Relaxed structures from a DFT study of these cases:
- MoO2Cl2 adsorbed on a full inhibitor layer of trimethoxy(propyl)silane (bound by Si(nPr)(OMe)3 + H* → SiC5H13O2* + CH4O; 1.6 per nm²) on amorphous Ta2O5 with 4.7 OH per nm²
- the reaction O-H* + MoO2Cl2 → O-MoO2Cl* + HCl at a full inhibitor layer of trimethoxy(propyl)silane (bound by Si(nPr)(OMe)3 + H* → SiC5H13O2* + CH4O; 1.6 per nm²) on amorphous Ta2O5 with 4.7 OH per nm²
- the reaction O-H* + MoO2Cl2 → O-MoOCl2(OH)* at a full inhibitor layer of trimethoxy(propyl)silane (bound by Si(nPr)(OMe)3 + H* → SiC5H13O2* + CH4O; 1.6 per nm²) on amorphous Ta2O5 with 4.7 OH per nm²
- the reaction O-[C5H13O2Si]* + MoO2Cl2 → O-MoOCl2(O[C5H13O2Si])* at a full inhibitor layer of trimethoxy(propyl)silane (bound by Si(nPr)(OMe)3 + H* → SiC5H13O2* + CH4O; 1.6 per nm²) on amorphous Ta2O5 with 4.7 OH per nm²
- MoO2Cl2 adsorbed on a full inhibitor layer of trimethoxy(propyl)silane (bound by Si(nPr)(OMe)3 + H* → SiC5H13O2* + CH4O; 1.6 per nm²), less one molecule per cell, on amorphous Ta2O5 with 4.7 OH per nm²
- the reaction O-H* + MoO2Cl2 → O-MoO2Cl* + HCl at a full inhibitor layer of trimethoxy(propyl)silane (bound by Si(nPr)(OMe)3 + H* → SiC5H13O2* + CH4O; 1.6 per nm²), less one molecule per cell, on amorphous Ta2O5 with 4.7 OH per nm²
- the reaction O-[C5H13O2Si]* + MoO2Cl2 → O-MoO2Cl* + [C5H13O2Si]Cl at a full inhibitor layer of trimethoxy(propyl)silane (bound by Si(nPr)(OMe)3 + H* → SiC5H13O2* + CH4O; 1.6 per nm²), less one molecule per cell, on amorphous Ta2O5 with 4.7 OH per nm²

They can include metastable forms and reference structures, such as a clean host or a free molecule. Learned potentials proposed many of the starting structures, and made any amorphous part.

A slab (C10Cl2H36MoO72Si2Ta24), relaxed in r2SCAN+rVV10 with the first 49 atoms held:
147
Lattice="11.1278 0 0 -0.443 11.4116 0 0 0 30" pbc="T T F"
H 3.724 9.519 6
H 2.882 7.387 6.176
O 2.842 9.295 6.318
O 2.924 6.495 6.567
H 0.595 9.244 6.573
H 1.854 0.684 7.546
O 0.745 9.534 7.479
H 6.773 5.905 7.679
O 9.882 7.999 7.74
O 7.698 6.181 7.752
O 4.599 10.291 7.785
O 2.536 0.328 8.125
O 4.84 5.154 8.054
Ta 2.679 9.712 8.248
Ta 3.183 6.081 8.387
O 7.596 0.341 8.471
O 9.711 10.951 8.577
H 5.228 4.593 8.747
O 1.61 5.16 8.701
O 10.525 2.332 8.774
O 10.202 5.142 8.752
Ta 9.133 6.652 8.841
O 3.209 7.957 8.753
Ta 5.841 0.005 9.033
O 1.934 2.64 8.963
Ta 10.502 9.309 9.037
O 4.866 1.625 9.154
Ta 9.224 1.087 9.33
Ta 0.371 3.85 9.551
O 7.918 2.576 9.663
O 1.227 9.525 9.707
Ta 3.028 1.444 9.814
O 8.508 8.423 9.819
O 3.427 10.754 9.916
O -0.254 7.551 10.129
O 3.652 5.793 10.381
O 8.093 5.995 10.474
O 5.946 4.169 10.618
O 5.814 10.594 10.649
Ta 7.89 4.029 10.814
O 9.86 3.814 10.904
O 9.649 0.663 11.041
O 5.704 8.032 10.97
O 10.435 9.963 11.014
O 1.763 1.004 11.234
O 3.557 2.826 11.165
O 1.224 3.877 11.188
Ta 7.494 7.897 11.373
O 2.809 8.551 11.393
Ta 4.327 4.61 11.551
Ta 0.808 8.429 11.554
Ta 4.373 9.52 11.599
Ta -0.206 11.408 12.216
O 1.261 6.774 12.444
O 7.721 9.396 12.463
O 3.787 11.208 12.505
O -0.059 2.028 12.57
O 7.996 3.484 12.572
Ta 1.933 2.725 12.709
O 1.01 9.99 12.708
O 10.243 8.097 12.752
O 2.912 4.622 12.947
O 5.371 5.52 12.882
Ta 10.012 3.595 12.982
O 9.905 5.438 12.991
O 7.694 6.83 13.02
O 4.817 9.003 13.356
O 3.56 2.318 13.676
O 9.73 11.094 13.698
O 1.639 0.88 13.754
O 0.756 3.938 13.799
Ta 1.739 5.825 14.045
Ta 3.5 0.409 14.069
Ta 9.638 7.017 14.101
Ta 8.205 10.17 14.163
O 6.766 11.365 14.171
Ta 6.484 5.937 14.333
O 2.944 7.233 14.452
O 9.37 3.268 14.767
O 0.131 6.584 14.94
O 8.663 8.488 14.982
O 2.912 10.109 15.012
Ta 4.042 8.591 15.137
O 6.341 4.253 15.215
O 8.317 5.739 15.253
O 5.577 7.168 15.285
O 4.862 0.845 15.414
O 2.334 5.008 15.73
Ta 6.582 0.392 16.016
H 0.468 2.503 15.952
Ta 8.055 3.833 15.991
O 5.59 9.74 15.954
O 8.053 10.798 16.148
O 7.509 2.035 16.165
H 2.108 1.996 16.253
C 1.251 2.506 16.718
H 5.968 9.259 16.72
H 10.526 0.469 16.885
H 8.35 10.28 16.901
Si 1.806 4.238 17.038
O 3.624 8.204 17.013
H 0.559 11.17 17.022
H 4.635 4.269 17.109
H 1.347 6.952 17.368
H 7.416 7.192 17.398
O 9.337 4.173 17.529
C 0.25 0.348 17.556
H 10.318 4.525 17.565
O 0.494 5.07 17.638
H 10.733 6.92 17.719
H 2.914 11.01 17.685
O 6.333 0.215 17.872
C 0.796 1.716 17.947
O 7.034 4.013 17.899
H 4.31 2.781 18.026
C 4.234 3.875 18.046
H 6.027 6.274 18.002
C 0.568 6.468 17.957
C 6.688 7.119 18.209
O 2.89 4.298 18.252
O 5.967 8.348 18.293
H 5.408 10.977 18.426
H 10.606 11.191 18.431
H 0.018 2.27 18.482
Si 4.318 8.392 18.466
H 1.627 1.619 18.652
C 2.955 10.698 18.732
H 4.829 4.243 18.881
H 0.775 6.578 19.021
O 4.146 9.951 18.982
H 2.062 10.11 18.961
Mo 8.183 3.759 19.223
H 7.212 6.943 19.154
O 8.543 2.137 19.328
H 3.552 6.219 19.297
H 3.417 0.166 19.374
C 3.671 7.218 19.728
H 2.649 7.548 19.958
Cl 9.837 4.962 20.275
H 5.506 6.837 20.809
Cl 6.73 4.123 20.936
C 4.483 7.157 21.028
H 4.565 8.157 21.465
H 3.769 5.197 21.608
C 3.865 6.198 22.037
H 2.864 6.528 22.326
H 4.469 6.121 22.943

A slab (C10Cl2H36MoO72Si2Ta24), relaxed in r2SCAN+rVV10 with the first 49 atoms held:
147
Lattice="11.1278 0 0 -0.443 11.4116 0 0 0 30" pbc="T T F"
H 3.724 9.519 6
H 2.882 7.387 6.176
O 2.842 9.295 6.318
O 2.924 6.495 6.567
H 0.595 9.244 6.573
H 1.854 0.684 7.546
O 0.745 9.534 7.479
H 6.773 5.905 7.679
O 9.882 7.999 7.74
O 7.698 6.181 7.752
O 4.599 10.291 7.785
O 2.536 0.328 8.125
O 4.84 5.154 8.054
Ta 2.679 9.712 8.248
Ta 3.183 6.081 8.387
O 7.596 0.341 8.471
O 9.711 10.951 8.577
H 5.228 4.593 8.747
O 1.61 5.16 8.701
O 10.525 2.332 8.774
O 10.202 5.142 8.752
Ta 9.133 6.652 8.841
O 3.209 7.957 8.753
Ta 5.841 0.005 9.033
O 1.934 2.64 8.963
Ta 10.502 9.309 9.037
O 4.866 1.625 9.154
Ta 9.224 1.087 9.33
Ta 0.371 3.85 9.551
O 7.918 2.576 9.663
O 1.227 9.525 9.707
Ta 3.028 1.444 9.814
O 8.508 8.423 9.819
O 3.427 10.754 9.916
O -0.254 7.551 10.129
O 3.652 5.793 10.381
O 8.093 5.995 10.474
O 5.946 4.169 10.618
O 5.814 10.594 10.649
Ta 7.89 4.029 10.814
O 9.86 3.814 10.904
O 9.649 0.663 11.041
O 5.704 8.032 10.97
O 10.435 9.963 11.014
O 1.763 1.004 11.234
O 3.557 2.826 11.165
O 1.224 3.877 11.188
Ta 7.494 7.897 11.373
O 2.809 8.551 11.393
Ta 4.324 4.609 11.558
Ta 0.804 8.413 11.558
Ta 4.372 9.517 11.601
Ta -0.202 11.4 12.209
O 1.258 6.781 12.469
O 7.689 9.412 12.466
O 3.768 11.204 12.516
O -0.048 2.022 12.555
O 8.003 3.509 12.584
Ta 1.944 2.714 12.709
O 10.203 8.09 12.698
O 1.002 9.978 12.714
O 5.378 5.464 12.919
Ta 10.035 3.595 12.958
O 2.914 4.608 12.966
O 9.962 5.435 12.977
O 7.684 6.827 12.998
O 4.819 9.015 13.355
O 1.626 0.864 13.75
O 3.562 2.288 13.686
O 9.726 11.086 13.693
O 0.766 3.917 13.8
Ta 3.469 0.378 14.081
Ta 1.727 5.808 14.079
Ta 9.643 7.019 14.078
O 7.194 0.009 14.169
Ta 8.203 10.173 14.156
Ta 6.486 5.946 14.352
O 3.018 7.146 14.429
O 9.404 3.175 14.746
O 0.133 6.653 14.933
O 8.661 8.496 14.948
O 2.885 10.064 14.995
O 8.359 5.693 15.124
Ta 4.033 8.561 15.134
O 5.646 7.252 15.264
O 6.312 4.381 15.425
O 4.82 0.787 15.475
O 2.148 5.03 15.814
H 0.448 2.407 15.916
Ta 8.101 3.807 15.922
Ta 6.576 0.38 15.969
O 5.527 9.766 16.009
O 8.031 10.8 16.107
H 2.137 2.056 16.158
O 7.333 2.084 16.227
H 10.712 0.222 16.718
C 1.241 2.437 16.67
H 5.979 9.235 16.7
H 0.81 11.081 16.738
H 8.319 10.329 16.913
O 3.59 8.12 16.974
Si 1.628 4.189 17.099
H 4.503 4.199 17.162
C 0.471 0.134 17.347
H 7.522 7.148 17.448
O 8.812 4.279 17.565
H 1.024 6.832 17.6
H 9.791 4.418 17.718
O 0.257 4.889 17.718
C 0.888 1.514 17.84
H 2.773 10.923 17.776
O 6.554 0.111 17.972
H 4.074 2.687 17.993
H 6.155 6.143 17.972
H 10.428 6.689 18.001
C 4.067 3.78 18.074
C 0.288 6.255 18.165
C 6.747 7.032 18.207
O 5.945 8.212 18.214
H -0.206 10.868 18.173
O 2.746 4.267 18.293
H 5.421 10.892 18.328
H 0.07 1.947 18.424
Si 4.315 8.312 18.416
H 1.739 1.444 18.525
O 8.808 1.419 18.51
O 8.274 10.076 18.691
O 4.23 9.907 18.847
C 3.02 10.664 18.807
H 4.679 4.062 18.933
H 0.53 6.283 19.229
H 7.222 6.905 19.182
H 2.187 10.105 19.242
H 3.435 6.216 19.288
Mo 8.232 0.129 19.419
H 3.624 0.158 19.391
C 3.607 7.213 19.708
H 2.601 7.597 19.931
H 5.415 6.731 20.79
Cl 6.423 0.356 20.857
C 4.418 7.127 21.007
Cl 9.702 0.186 21.171
H 4.575 8.129 21.418
H 3.586 5.233 21.646
C 3.739 6.239 22.042
H 2.759 6.639 22.312
H 4.332 6.159 22.954

A slab (C10H36O70Si2Ta24), relaxed in r2SCAN+rVV10 with the first 49 atoms held:
142
Lattice="11.1278 0 0 -0.443 11.4116 0 0 0 30" pbc="T T F"
H 3.724 9.519 6
H 2.882 7.387 6.176
O 2.842 9.295 6.318
O 2.924 6.495 6.567
H 0.595 9.244 6.573
H 1.854 0.684 7.546
O 0.745 9.534 7.479
H 6.773 5.905 7.679
O 9.882 7.999 7.74
O 7.698 6.181 7.752
O 4.599 10.291 7.785
O 2.536 0.328 8.125
O 4.84 5.154 8.054
Ta 2.679 9.712 8.248
Ta 3.183 6.081 8.387
O 7.596 0.341 8.471
O 9.711 10.951 8.577
H 5.228 4.593 8.747
O 1.61 5.16 8.701
O 10.525 2.332 8.774
O 10.202 5.142 8.752
Ta 9.133 6.652 8.841
O 3.209 7.957 8.753
Ta 5.841 0.005 9.033
O 1.934 2.64 8.963
Ta 10.502 9.309 9.037
O 4.866 1.625 9.154
Ta 9.224 1.087 9.33
Ta 0.371 3.85 9.551
O 7.918 2.576 9.663
O 1.227 9.525 9.707
Ta 3.028 1.444 9.814
O 8.508 8.423 9.819
O 3.427 10.754 9.916
O -0.254 7.551 10.129
O 3.652 5.793 10.381
O 8.093 5.995 10.474
O 5.946 4.169 10.618
O 5.814 10.594 10.649
Ta 7.89 4.029 10.814
O 9.86 3.814 10.904
O 9.649 0.663 11.041
O 5.704 8.032 10.97
O 10.435 9.963 11.014
O 1.763 1.004 11.234
O 3.557 2.826 11.165
O 1.224 3.877 11.188
Ta 7.494 7.897 11.373
O 2.809 8.551 11.393
Ta 4.322 4.608 11.557
Ta 0.804 8.417 11.56
Ta 4.373 9.514 11.598
Ta -0.208 11.399 12.218
O 1.266 6.788 12.48
O 7.694 9.406 12.47
O 3.787 11.199 12.517
O -0.045 2.021 12.558
O 8.006 3.519 12.587
Ta 1.947 2.712 12.708
O 10.213 8.092 12.71
O 1.001 9.979 12.717
O 5.384 5.459 12.914
Ta 10.044 3.603 12.951
O 2.915 4.615 12.966
O 9.963 5.441 12.986
O 7.69 6.829 13.004
O 4.815 8.992 13.349
O 3.567 2.296 13.68
O 9.711 11.092 13.691
O 1.638 0.865 13.751
O 0.769 3.919 13.797
Ta 3.493 0.386 14.081
Ta 1.727 5.812 14.083
Ta 9.639 7.031 14.09
O 7.204 0 14.202
Ta 8.179 10.184 14.162
Ta 6.496 5.926 14.347
O 3.006 7.146 14.478
O 9.42 3.171 14.74
O 0.13 6.647 14.945
O 8.661 8.502 14.972
O 2.907 10.068 15.001
O 8.366 5.697 15.143
Ta 4.054 8.566 15.135
O 5.635 7.207 15.269
O 6.332 4.349 15.408
O 4.833 0.807 15.454
H 0.483 2.365 15.804
O 2.151 4.994 15.812
Ta 8.124 3.796 15.92
O 5.598 9.727 15.943
Ta 6.566 0.393 16.054
H 2.136 1.974 16.192
O 8.051 10.829 16.154
O 7.389 2.086 16.278
H 10.855 0.077 16.452
C 1.208 2.382 16.622
H 6.014 9.214 16.664
H 0.933 11.015 16.824
H 8.369 10.319 16.903
H 4.477 4.002 17.039
O 3.651 8.169 17.002
Si 1.636 4.121 17.072
C 0.474 0.053 17.248
H 7.528 7.071 17.376
O 8.853 4.235 17.577
H 1.092 6.764 17.584
H 9.831 4.4 17.707
O 0.293 4.836 17.74
C 0.738 1.467 17.755
H 2.964 10.802 17.759
O 6.344 0.134 17.905
H 4.074 2.523 17.938
H 6.13 6.109 17.889
C 4.08 3.617 17.983
H 10.488 6.655 17.952
H -0.329 10.807 18.045
C 0.338 6.212 18.148
H 10.949 1.872 18.199
C 6.769 6.958 18.152
O 6.025 8.176 18.241
O 2.774 4.126 18.251
Si 4.387 8.254 18.445
H 5.468 10.846 18.438
H 1.481 1.454 18.56
H 4.738 3.921 18.801
C 3.075 10.569 18.821
O 4.254 9.79 19.04
H 3.54 6.068 19.105
H 7.258 6.756 19.106
H 0.559 6.264 19.216
H 2.182 10.039 19.163
H 3.622 0.083 19.387
C 3.695 7.02 19.623
H 2.681 7.372 19.86
H 5.481 6.449 20.699
C 4.471 6.803 20.926
H 3.656 4.837 21.32
H 4.595 7.755 21.452
C 3.777 5.794 21.833
H 2.779 6.144 22.11
H 4.339 5.621 22.752

A slab (C10H36O70Si2Ta24), relaxed in r2SCAN+rVV10 with the first 49 atoms held:
142
Lattice="11.1278 0 0 -0.443 11.4116 0 0 0 30" pbc="T T F"
H 3.724 9.519 6
H 2.882 7.387 6.176
O 2.842 9.295 6.318
O 2.924 6.495 6.567
H 0.595 9.244 6.573
H 1.854 0.684 7.546
O 0.745 9.534 7.479
H 6.773 5.905 7.679
O 9.882 7.999 7.74
O 7.698 6.181 7.752
O 4.599 10.291 7.785
O 2.536 0.328 8.125
O 4.84 5.154 8.054
Ta 2.679 9.712 8.248
Ta 3.183 6.081 8.387
O 7.596 0.341 8.471
O 9.711 10.951 8.577
H 5.228 4.593 8.747
O 1.61 5.16 8.701
O 10.525 2.332 8.774
O 10.202 5.142 8.752
Ta 9.133 6.652 8.841
O 3.209 7.957 8.753
Ta 5.841 0.005 9.033
O 1.934 2.64 8.963
Ta 10.502 9.309 9.037
O 4.866 1.625 9.154
Ta 9.224 1.087 9.33
Ta 0.371 3.85 9.551
O 7.918 2.576 9.663
O 1.227 9.525 9.707
Ta 3.028 1.444 9.814
O 8.508 8.423 9.819
O 3.427 10.754 9.916
O -0.254 7.551 10.129
O 3.652 5.793 10.381
O 8.093 5.995 10.474
O 5.946 4.169 10.618
O 5.814 10.594 10.649
Ta 7.89 4.029 10.814
O 9.86 3.814 10.904
O 9.649 0.663 11.041
O 5.704 8.032 10.97
O 10.435 9.963 11.014
O 1.763 1.004 11.234
O 3.557 2.826 11.165
O 1.224 3.877 11.188
Ta 7.494 7.897 11.373
O 2.809 8.551 11.393
Ta 4.322 4.607 11.557
Ta 0.804 8.417 11.564
Ta 4.371 9.516 11.6
Ta -0.203 11.401 12.212
O 1.278 6.794 12.497
O 7.694 9.403 12.476
O 3.788 11.194 12.527
O -0.045 2.018 12.56
O 8.002 3.519 12.584
Ta 1.948 2.713 12.711
O 10.219 8.094 12.713
O 1.007 9.983 12.714
Ta 10.041 3.603 12.948
O 5.384 5.458 12.911
O 2.916 4.617 12.969
O 9.959 5.442 12.982
O 7.691 6.829 13.002
O 4.807 8.975 13.348
O 3.573 2.303 13.686
O 9.726 11.082 13.688
O 1.648 0.876 13.761
O 0.763 3.922 13.784
Ta 3.507 0.396 14.095
Ta 1.732 5.808 14.097
Ta 9.641 7.028 14.091
O 7.246 0.031 14.206
Ta 8.193 10.183 14.167
Ta 6.502 5.917 14.342
O 3.001 7.136 14.537
O 9.408 3.18 14.733
O 0.128 6.637 14.949
O 8.672 8.5 14.979
O 2.93 10.074 15.012
O 8.369 5.699 15.141
Ta 4.073 8.57 15.144
O 5.639 7.19 15.269
O 4.879 0.814 15.439
O 6.341 4.336 15.401
H 0.433 2.375 15.701
O 2.105 4.926 15.812
Ta 8.129 3.803 15.931
O 5.659 9.714 15.898
H -0.007 11.271 15.861
Ta 6.601 0.396 16.058
O 8.092 10.838 16.158
O 7.411 2.091 16.32
H 2.518 1.202 16.489
H 6.072 9.198 16.617
C 0.756 2.441 16.742
H 4.362 4.082 16.938
H 8.391 10.302 16.897
C 0.372 11.329 16.883
O 3.714 8.204 17.027
C 1.596 1.209 17.091
Si 1.524 4.105 17.082
H 0.98 10.44 17.065
H 10.961 2.397 17.336
H 7.612 7.057 17.28
H 1.254 6.813 17.532
O 8.85 4.291 17.578
H 10.643 11.308 17.56
H 9.809 4.529 17.727
H 4.14 2.536 17.786
O 0.284 4.975 17.771
H 10.636 6.879 17.83
O 6.344 0.096 17.896
C 4.042 3.622 17.876
H 6.267 6.069 17.878
H 3.032 10.748 17.956
H 1.946 1.279 18.126
C 0.433 6.363 18.094
C 6.896 6.939 18.093
O 2.704 3.988 18.211
O 6.124 8.138 18.197
Si 4.494 8.198 18.449
H 5.527 10.791 18.449
H 4.699 3.957 18.684
H 3.584 5.998 18.997
H 7.435 6.767 19.026
C 3.192 10.479 19.002
O 4.381 9.698 19.137
H 0.619 6.465 19.165
H 2.318 9.933 19.37
C 3.82 6.9 19.57
H 3.321 11.385 19.593
H 2.841 7.279 19.898
H 5.616 6.126 20.489
C 4.657 6.548 20.804
H 3.696 4.64 21.155
H 4.895 7.456 21.367
C 3.942 5.55 21.707
H 3.005 5.969 22.08
H 4.554 5.274 22.567

A slab (C10Cl2H36MoO72Si2Ta24), relaxed in r2SCAN+rVV10 with the first 49 atoms held:
147
Lattice="11.1278 0 0 -0.443 11.4116 0 0 0 30" pbc="T T F"
H 3.724 9.519 6
H 2.882 7.387 6.176
O 2.842 9.295 6.318
O 2.924 6.495 6.567
H 0.595 9.244 6.573
H 1.854 0.684 7.546
O 0.745 9.534 7.479
H 6.773 5.905 7.679
O 9.882 7.999 7.74
O 7.698 6.181 7.752
O 4.599 10.291 7.785
O 2.536 0.328 8.125
O 4.84 5.154 8.054
Ta 2.679 9.712 8.248
Ta 3.183 6.081 8.387
O 7.596 0.341 8.471
O 9.711 10.951 8.577
H 5.228 4.593 8.747
O 1.61 5.16 8.701
O 10.525 2.332 8.774
O 10.202 5.142 8.752
Ta 9.133 6.652 8.841
O 3.209 7.957 8.753
Ta 5.841 0.005 9.033
O 1.934 2.64 8.963
Ta 10.502 9.309 9.037
O 4.866 1.625 9.154
Ta 9.224 1.087 9.33
Ta 0.371 3.85 9.551
O 7.918 2.576 9.663
O 1.227 9.525 9.707
Ta 3.028 1.444 9.814
O 8.508 8.423 9.819
O 3.427 10.754 9.916
O -0.254 7.551 10.129
O 3.652 5.793 10.381
O 8.093 5.995 10.474
O 5.946 4.169 10.618
O 5.814 10.594 10.649
Ta 7.89 4.029 10.814
O 9.86 3.814 10.904
O 9.649 0.663 11.041
O 5.704 8.032 10.97
O 10.435 9.963 11.014
O 1.763 1.004 11.234
O 3.557 2.826 11.165
O 1.224 3.877 11.188
Ta 7.494 7.897 11.373
O 2.809 8.551 11.393
Ta 4.321 4.606 11.556
Ta 0.803 8.414 11.564
Ta 4.369 9.515 11.599
Ta -0.201 11.402 12.204
O 1.279 6.797 12.498
O 7.693 9.401 12.481
O 3.767 11.188 12.531
O -0.054 2.02 12.553
O 7.997 3.518 12.585
Ta 1.94 2.715 12.712
O 10.215 8.092 12.708
O 1.013 9.985 12.708
O 5.385 5.451 12.912
Ta 10.032 3.597 12.957
O 2.915 4.616 12.972
O 9.96 5.437 12.98
O 7.692 6.824 12.999
O 4.81 8.977 13.347
O 3.56 2.29 13.683
O 9.745 11.061 13.689
O 1.623 0.873 13.755
O 0.758 3.919 13.788
Ta 3.47 0.381 14.093
Ta 1.733 5.805 14.1
Ta 9.643 7.022 14.087
O 7.267 0.067 14.153
Ta 8.214 10.175 14.171
Ta 6.506 5.911 14.34
O 3.005 7.14 14.541
O 9.395 3.175 14.742
O 0.129 6.645 14.942
O 8.677 8.498 14.975
O 2.942 10.066 15.014
O 8.371 5.694 15.14
Ta 4.086 8.562 15.143
O 5.651 7.194 15.261
O 4.884 0.817 15.409
O 6.338 4.345 15.416
O 2.081 4.951 15.814
O 5.697 9.731 15.842
H 0.356 2.425 15.855
Ta 8.125 3.808 15.949
Ta 6.614 0.404 15.952
H 0.084 11.282 15.987
O 8.111 10.882 16.116
H 2.574 1.357 16.324
O 7.377 2.094 16.321
H 6.061 9.281 16.628
C 0.808 2.487 16.849
H 8.449 10.449 16.916
O 3.779 8.217 17.04
C 0.585 11.376 16.953
C 1.754 1.301 17.058
Si 1.524 4.181 17.131
H 1.267 10.53 17.062
H 4.16 3.007 17.215
H 4.425 4.755 17.184
H 7.657 7.286 17.5
H -0.023 2.384 17.56
O 8.852 4.306 17.58
H 1.201 6.896 17.555
H 9.808 4.556 17.744
H 6.141 6.38 17.655
H -0.178 11.309 17.734
C 4.072 3.926 17.805
O 0.258 5.043 17.779
H 10.575 6.936 17.811
O 6.4 0.004 17.856
H 2.262 1.386 18.024
C 0.373 6.435 18.099
C 6.791 7.11 18.138
O 2.73 4.157 18.231
O 6.102 8.375 18.311
Si 4.432 8.34 18.517
H 4.698 3.823 18.692
H 7.418 9.28 18.855
Cl 8.654 9.725 19.042
H 7.115 6.733 19.109
H 4.356 6.023 19.216
H 0.525 6.546 19.175
O 4.079 9.805 19.185
H 2.262 10.786 19.258
Mo 5.917 0.652 19.523
O 4.325 1.217 19.535
C 3.986 6.956 19.649
O 6.855 2.041 19.698
H 2.9 6.82 19.68
H 2.175 9.056 19.662
C 2.769 9.968 19.763
H 2.881 10.209 20.82
H 5.621 7.315 21.028
C 4.543 7.124 21.069
Cl 5.955 10.856 21.404
H 4.738 5.008 21.497
H 4.108 8.012 21.537
C 4.275 5.897 21.931
H 3.203 5.703 22.007
H 4.668 6.024 22.941

A slab (C10ClH35MoO72Si2Ta24), relaxed in r2SCAN+rVV10 with the first 49 atoms held:
145
Lattice="11.1278 0 0 -0.443 11.4116 0 0 0 30" pbc="T T F"
H 3.724 9.519 6
H 2.882 7.387 6.176
O 2.842 9.295 6.318
O 2.924 6.495 6.567
H 0.595 9.244 6.573
H 1.854 0.684 7.546
O 0.745 9.534 7.479
H 6.773 5.905 7.679
O 9.882 7.999 7.74
O 7.698 6.181 7.752
O 4.599 10.291 7.785
O 2.536 0.328 8.125
O 4.84 5.154 8.054
Ta 2.679 9.712 8.248
Ta 3.183 6.081 8.387
O 7.596 0.341 8.471
O 9.711 10.951 8.577
H 5.228 4.593 8.747
O 1.61 5.16 8.701
O 10.525 2.332 8.774
O 10.202 5.142 8.752
Ta 9.133 6.652 8.841
O 3.209 7.957 8.753
Ta 5.841 0.005 9.033
O 1.934 2.64 8.963
Ta 10.502 9.309 9.037
O 4.866 1.625 9.154
Ta 9.224 1.087 9.33
Ta 0.371 3.85 9.551
O 7.918 2.576 9.663
O 1.227 9.525 9.707
Ta 3.028 1.444 9.814
O 8.508 8.423 9.819
O 3.427 10.754 9.916
O -0.254 7.551 10.129
O 3.652 5.793 10.381
O 8.093 5.995 10.474
O 5.946 4.169 10.618
O 5.814 10.594 10.649
Ta 7.89 4.029 10.814
O 9.86 3.814 10.904
O 9.649 0.663 11.041
O 5.704 8.032 10.97
O 10.435 9.963 11.014
O 1.763 1.004 11.234
O 3.557 2.826 11.165
O 1.224 3.877 11.188
Ta 7.494 7.897 11.373
O 2.809 8.551 11.393
Ta 4.322 4.606 11.558
Ta 0.805 8.413 11.568
Ta 4.367 9.514 11.585
Ta -0.206 11.401 12.208
O 1.297 6.806 12.521
O 7.672 9.402 12.494
O 3.771 11.186 12.519
O -0.058 2.019 12.558
O 7.997 3.526 12.586
Ta 1.934 2.718 12.712
O 10.226 8.088 12.711
O 1.019 9.987 12.704
O 5.391 5.448 12.914
Ta 10.032 3.604 12.958
O 2.917 4.621 12.975
O 9.958 5.441 12.982
O 7.699 6.83 13.005
O 4.81 8.961 13.323
O 3.55 2.291 13.68
O 9.74 11.027 13.686
O 1.616 0.87 13.755
O 0.757 3.925 13.787
O 7.361 0.2 14.146
Ta 3.464 0.376 14.076
Ta 1.75 5.808 14.12
Ta 9.649 7.028 14.096
Ta 8.186 10.187 14.176
Ta 6.517 5.9 14.344
O 3.004 7.153 14.602
O 9.398 3.171 14.744
O 0.135 6.627 14.954
O 8.701 8.512 14.985
O 2.967 10.075 15.014
O 8.381 5.699 15.149
Ta 4.126 8.576 15.133
O 5.661 7.175 15.274
O 4.899 0.838 15.36
O 6.36 4.33 15.412
O 5.846 9.74 15.647
H 0.415 2.345 15.785
O 2.122 4.901 15.811
Ta 6.619 0.443 15.925
Ta 8.149 3.812 15.963
H 0.034 11.203 15.969
O 8.129 10.894 16.148
H 2.569 1.2 16.371
O 7.395 2.107 16.373
H 6.2 9.295 16.453
C 0.823 2.41 16.796
H 8.366 10.324 16.885
C 0.509 11.289 16.949
O 3.942 8.365 17.047
C 1.715 1.192 17.067
Si 1.575 4.087 17.106
H 4.53 4.246 17.137
H 1.168 10.427 17.082
H 8.093 7.683 17.284
H -0.044 2.345 17.469
H 4.072 2.566 17.453
H 1.312 6.801 17.549
O 8.906 4.314 17.58
H 9.867 4.536 17.743
H -0.277 11.249 17.709
O 0.339 4.965 17.792
O 5.825 11.387 17.781
C 4.081 3.576 17.873
H 10.723 6.872 17.985
O 6.389 8.557 18.02
H 2.177 1.271 18.057
O 2.765 4.009 18.22
C 0.531 6.337 18.157
C 7.493 7.666 18.196
H 7.166 6.64 18.376
Si 4.81 8.277 18.418
H 5.109 5.909 18.681
H 4.681 3.562 18.783
H 8.091 8.001 19.046
H 0.798 6.397 19.214
H 2.46 10.301 19.223
H 3.556 6.359 19.281
C 4.606 6.669 19.29
O 4.395 9.562 19.375
Mo 6.156 0.376 19.588
O 7.066 1.79 19.703
H 2.579 8.627 19.824
C 3.039 9.619 19.847
O 4.6 0.84 20.056
C 5.162 6.643 20.721
H 6.18 7.046 20.74
H 5.822 4.576 20.752
H 3.047 9.988 20.87
Cl 6.798 10.424 21.081
H 4.157 4.806 21.283
C 5.159 5.239 21.314
H 4.572 7.318 21.349
H 5.497 5.244 22.351
